Relaxed structures from a DFT study of MoOBr4 adsorbed on Si-terminated tetragonal MoSi2(112)

They can include metastable forms and reference structures, such as a clean host or a free molecule. Learned potentials proposed many of the starting structures, and made any amorphous part.

A slab (Br4Mo25OSi60), relaxed in rev-vdW-DF2 with the first 48 atoms held:
90
Lattice="12.8556 0 0 -3.222 9.6417 0 0 0 25" pbc="T T F"
Si 3.178 3.18 6
Si 9.606 3.18 6
Si -0.039 6.394 6
Si 6.389 6.394 6
Si 3.172 9.608 6
Si 9.6 9.608 6
Si 5.609 2.397 6.673
Si 12.036 2.397 6.673
Si 2.392 5.611 6.673
Si 8.82 5.611 6.673
Si -0.825 8.825 6.673
Si 5.603 8.825 6.673
Mo 1.581 1.583 7.321
Mo 8.009 1.583 7.321
Mo 4.793 4.797 7.321
Mo 11.22 4.797 7.321
Mo 1.576 8.011 7.321
Mo 8.004 8.011 7.321
Si 3.982 0.769 7.968
Si 10.41 0.769 7.968
Si 0.765 3.983 7.968
Si 7.193 3.983 7.968
Si 3.977 7.197 7.968
Si 10.404 7.197 7.968
Si 3.196 3.199 8.641
Si 9.624 3.199 8.641
Si -0.02 6.413 8.641
Si 6.407 6.413 8.641
Si 3.191 9.627 8.641
Si 9.619 9.627 8.641
Mo 5.597 2.385 9.289
Mo 12.024 2.385 9.289
Mo 2.38 5.599 9.289
Mo 8.808 5.599 9.289
Mo -0.836 8.813 9.289
Mo 5.591 8.813 9.289
Si 1.57 1.571 9.937
Si 7.997 1.571 9.937
Si 4.781 4.785 9.937
Si 11.209 4.785 9.937
Si 1.564 7.999 9.937
Si 7.992 7.999 9.937
Si 4 0.787 10.609
Si 10.428 0.787 10.609
Si 0.784 4.001 10.609
Si 7.212 4.001 10.609
Si 3.995 7.215 10.609
Si 10.423 7.215 10.609
Mo 9.616 3.189 11.236
Mo 9.604 9.629 11.245
Mo 3.192 3.196 11.253
Mo -0.034 6.403 11.283
Mo 6.415 6.414 11.276
Mo 3.187 9.627 11.253
Si 5.614 2.399 11.844
Si 5.613 8.836 11.848
Si 12.049 2.395 11.909
Si 2.38 5.608 11.861
Si 8.831 5.588 11.856
Si -0.829 8.838 11.856
Si 11.206 4.797 12.589
Si 8.002 1.593 12.695
Si 4.764 4.795 12.736
Si 8.004 8.029 12.728
Si 1.553 1.581 12.808
Si 1.564 8.011 12.76
Mo 4.015 0.811 13.138
Mo 4 7.241 13.135
Mo 10.434 7.219 13.145
Mo 10.462 0.821 13.173
Mo 0.783 4.021 13.171
Mo 7.223 4.009 13.157
Si 3.137 3.194 13.855
Si 9.598 3.219 13.864
Si 6.295 6.416 13.869
Si 3.136 9.619 13.854
Si 9.602 9.592 13.852
Si -0.062 6.388 13.958
Si 5.592 2.499 14.306
Si 5.55 9.018 14.306
Si 2.449 5.683 14.443
Si 8.604 5.905 14.385
Si -0.716 8.861 14.447
Si 11.982 2.568 14.639
Mo 11.092 4.961 15.155
O 9.323 5.532 15.824
Br -0.411 1.441 16.617
Br 2.792 5.753 16.681
Br -0.588 8.86 16.708
Br -0.598 4.945 17.276

A slab (Br4Mo25OSi60, net moment 1.1 μB), relaxed in rev-vdW-DF2 with the first 48 atoms held:
90
Lattice="12.8556 0 0 -3.222 9.6417 0 0 0 25" pbc="T T F"
Si 3.178 3.18 6
Si 9.606 3.18 6
Si -0.039 6.394 6
Si 6.389 6.394 6
Si 3.172 9.608 6
Si 9.6 9.608 6
Si 5.609 2.397 6.673
Si 12.036 2.397 6.673
Si 2.392 5.611 6.673
Si 8.82 5.611 6.673
Si -0.825 8.825 6.673
Si 5.603 8.825 6.673
Mo 1.581 1.583 7.321
Mo 8.009 1.583 7.321
Mo 4.793 4.797 7.321
Mo 11.22 4.797 7.321
Mo 1.576 8.011 7.321
Mo 8.004 8.011 7.321
Si 3.982 0.769 7.968
Si 10.41 0.769 7.968
Si 0.765 3.983 7.968
Si 7.193 3.983 7.968
Si 3.977 7.197 7.968
Si 10.404 7.197 7.968
Si 3.196 3.199 8.641
Si 9.624 3.199 8.641
Si -0.02 6.413 8.641
Si 6.407 6.413 8.641
Si 3.191 9.627 8.641
Si 9.619 9.627 8.641
Mo 5.597 2.385 9.289
Mo 12.024 2.385 9.289
Mo 2.38 5.599 9.289
Mo 8.808 5.599 9.289
Mo -0.836 8.813 9.289
Mo 5.591 8.813 9.289
Si 1.57 1.571 9.937
Si 7.997 1.571 9.937
Si 4.781 4.785 9.937
Si 11.209 4.785 9.937
Si 1.564 7.999 9.937
Si 7.992 7.999 9.937
Si 4 0.787 10.609
Si 10.428 0.787 10.609
Si 0.784 4.001 10.609
Si 7.212 4.001 10.609
Si 3.995 7.215 10.609
Si 10.423 7.215 10.609
Mo 6.4 0.001 11.284
Mo 3.19 3.189 11.259
Mo 9.611 3.189 11.255
Mo -0.03 6.403 11.254
Mo 6.416 6.389 11.275
Mo 9.609 9.614 11.265
Si 12.048 2.4 11.843
Si -0.819 8.828 11.841
Si 5.601 8.84 11.846
Si 5.587 2.42 11.854
Si 2.401 5.614 11.852
Si 8.833 5.591 11.877
Si 8.031 1.584 12.702
Si 4.752 4.772 12.725
Si 11.226 4.792 12.727
Si 1.566 8 12.735
Si 8.027 8.018 12.69
Si 1.58 1.585 12.755
Mo 4.006 7.242 13.13
Mo 4.01 0.806 13.181
Mo 10.446 0.793 13.166
Mo 0.802 4.024 13.162
Mo 7.255 4.003 13.231
Mo -2.409 7.225 13.167
Si 9.652 3.194 13.843
Si -0.025 6.393 13.846
Si 6.308 6.403 13.802
Si 3.181 3.216 13.867
Si 3.25 9.531 13.879
Si 9.608 9.614 13.869
Si 5.82 2.129 14.328
Si -0.779 2.459 14.313
Si -0.786 8.859 14.305
Si 5.792 8.763 14.418
Si 2.392 5.747 14.473
Si 8.955 5.681 14.487
O 6.493 3.336 15.237
Mo 6.861 5.242 15.851
Br 2.259 5.785 16.738
Br 6.462 7.798 16.677
Br 9.202 5.099 16.928
Br 5.774 4.645 18.008

A slab (Br4Mo25OSi60, net moment 1.1 μB), relaxed in rev-vdW-DF2 with the first 48 atoms held:
90
Lattice="12.8556 0 0 -3.222 9.6417 0 0 0 25" pbc="T T F"
Si 3.178 3.18 6
Si 9.606 3.18 6
Si -0.039 6.394 6
Si 6.389 6.394 6
Si 3.172 9.608 6
Si 9.6 9.608 6
Si 5.609 2.397 6.673
Si 12.036 2.397 6.673
Si 2.392 5.611 6.673
Si 8.82 5.611 6.673
Si -0.825 8.825 6.673
Si 5.603 8.825 6.673
Mo 1.581 1.583 7.321
Mo 8.009 1.583 7.321
Mo 4.793 4.797 7.321
Mo 11.22 4.797 7.321
Mo 1.576 8.011 7.321
Mo 8.004 8.011 7.321
Si 3.982 0.769 7.968
Si 10.41 0.769 7.968
Si 0.765 3.983 7.968
Si 7.193 3.983 7.968
Si 3.977 7.197 7.968
Si 10.404 7.197 7.968
Si 3.196 3.199 8.641
Si 9.624 3.199 8.641
Si -0.02 6.413 8.641
Si 6.407 6.413 8.641
Si 3.191 9.627 8.641
Si 9.619 9.627 8.641
Mo 5.597 2.385 9.289
Mo 12.024 2.385 9.289
Mo 2.38 5.599 9.289
Mo 8.808 5.599 9.289
Mo -0.836 8.813 9.289
Mo 5.591 8.813 9.289
Si 1.57 1.571 9.937
Si 7.997 1.571 9.937
Si 4.781 4.785 9.937
Si 11.209 4.785 9.937
Si 1.564 7.999 9.937
Si 7.992 7.999 9.937
Si 4 0.787 10.609
Si 10.428 0.787 10.609
Si 0.784 4.001 10.609
Si 7.212 4.001 10.609
Si 3.995 7.215 10.609
Si 10.423 7.215 10.609
Mo 3.194 3.195 11.256
Mo 9.624 3.186 11.26
Mo -0.018 6.391 11.277
Mo 6.401 6.404 11.257
Mo 3.187 9.618 11.263
Mo 9.607 9.634 11.261
Si -0.815 8.831 11.841
Si 5.611 8.834 11.846
Si 5.618 2.413 11.851
Si 12.035 2.396 11.851
Si 2.398 5.618 11.854
Si 8.8 5.612 11.944
Si -1.587 4.75 12.565
Si 8.016 1.55 12.711
Si 1.585 1.58 12.713
Si 4.803 4.796 12.713
Si 8.026 7.979 12.727
Si 1.579 7.991 12.782
Mo 4.015 7.222 13.15
Mo -2.38 7.251 13.126
Mo 4.013 0.801 13.159
Mo 10.455 0.824 13.188
Mo 0.817 4.006 13.177
Mo 7.205 3.982 13.163
Si 3.202 3.115 13.845
Si 9.583 3.142 13.852
Si -0.042 6.341 13.895
Si 6.439 6.297 13.9
Si 3.212 9.54 13.869
Si 9.648 9.534 13.858
Si 5.802 2.275 14.309
Si 5.862 8.678 14.286
Si -0.457 2.207 14.396
Si 2.682 5.436 14.398
Si -0.623 8.736 14.374
Si 10.109 5.353 14.678
O 10.987 5.006 16.037
Mo 0.053 5.24 16.168
Br -0.051 2.536 16.686
Br -0.205 7.837 16.654
Br 2.682 5.342 16.765
Br -0.161 5.234 18.7

A slab (Br4Mo25OSi60), relaxed in rev-vdW-DF2 with the first 48 atoms held:
90
Lattice="12.8556 0 0 -3.222 9.6417 0 0 0 25" pbc="T T F"
Si 3.178 3.18 6
Si 9.606 3.18 6
Si -0.039 6.394 6
Si 6.389 6.394 6
Si 3.172 9.608 6
Si 9.6 9.608 6
Si 5.609 2.397 6.673
Si 12.036 2.397 6.673
Si 2.392 5.611 6.673
Si 8.82 5.611 6.673
Si -0.825 8.825 6.673
Si 5.603 8.825 6.673
Mo 1.581 1.583 7.321
Mo 8.009 1.583 7.321
Mo 4.793 4.797 7.321
Mo 11.22 4.797 7.321
Mo 1.576 8.011 7.321
Mo 8.004 8.011 7.321
Si 3.982 0.769 7.968
Si 10.41 0.769 7.968
Si 0.765 3.983 7.968
Si 7.193 3.983 7.968
Si 3.977 7.197 7.968
Si 10.404 7.197 7.968
Si 3.196 3.199 8.641
Si 9.624 3.199 8.641
Si -0.02 6.413 8.641
Si 6.407 6.413 8.641
Si 3.191 9.627 8.641
Si 9.619 9.627 8.641
Mo 5.597 2.385 9.289
Mo 12.024 2.385 9.289
Mo 2.38 5.599 9.289
Mo 8.808 5.599 9.289
Mo -0.836 8.813 9.289
Mo 5.591 8.813 9.289
Si 1.57 1.571 9.937
Si 7.997 1.571 9.937
Si 4.781 4.785 9.937
Si 11.209 4.785 9.937
Si 1.564 7.999 9.937
Si 7.992 7.999 9.937
Si 4 0.787 10.609
Si 10.428 0.787 10.609
Si 0.784 4.001 10.609
Si 7.212 4.001 10.609
Si 3.995 7.215 10.609
Si 10.423 7.215 10.609
Mo 3.195 3.194 11.259
Mo 9.619 3.199 11.262
Mo -0.024 6.406 11.263
Mo 6.399 6.398 11.253
Mo 3.188 9.614 11.257
Mo 9.61 9.604 11.258
Si 5.619 2.404 11.844
Si 12.051 2.392 11.841
Si 2.392 5.614 11.843
Si 8.812 5.624 11.846
Si -0.837 8.843 11.839
Si 5.59 8.839 11.833
Si 8.019 1.56 12.729
Si 4.81 4.778 12.712
Si 11.237 4.784 12.704
Si 1.596 7.997 12.716
Si 8.018 7.98 12.681
Si 1.573 1.526 12.814
Mo 4.029 0.799 13.139
Mo 10.463 0.81 13.14
Mo 0.804 4.005 13.168
Mo 7.245 4.016 13.18
Mo -2.408 7.224 13.191
Mo 4.018 7.229 13.175
Si 9.66 3.094 13.848
Si 3.217 3.116 13.863
Si -0.022 6.308 13.861
Si 6.437 6.316 13.855
Si 9.59 9.514 13.932
Si 3.213 9.563 13.867
Si 5.803 2.302 14.3
Si 2.599 5.489 14.293
Si -0.456 8.625 14.35
Si 5.953 8.65 14.272
Si -0.526 2.216 14.376
Si 9.228 5.383 14.379
O 7.759 8.113 16.123
Mo 9.41 8.343 16.325
Br -0.348 1.305 16.733
Br 9.642 5.673 16.706
Br -0.598 8.648 16.69
Br 9.619 8.342 18.838
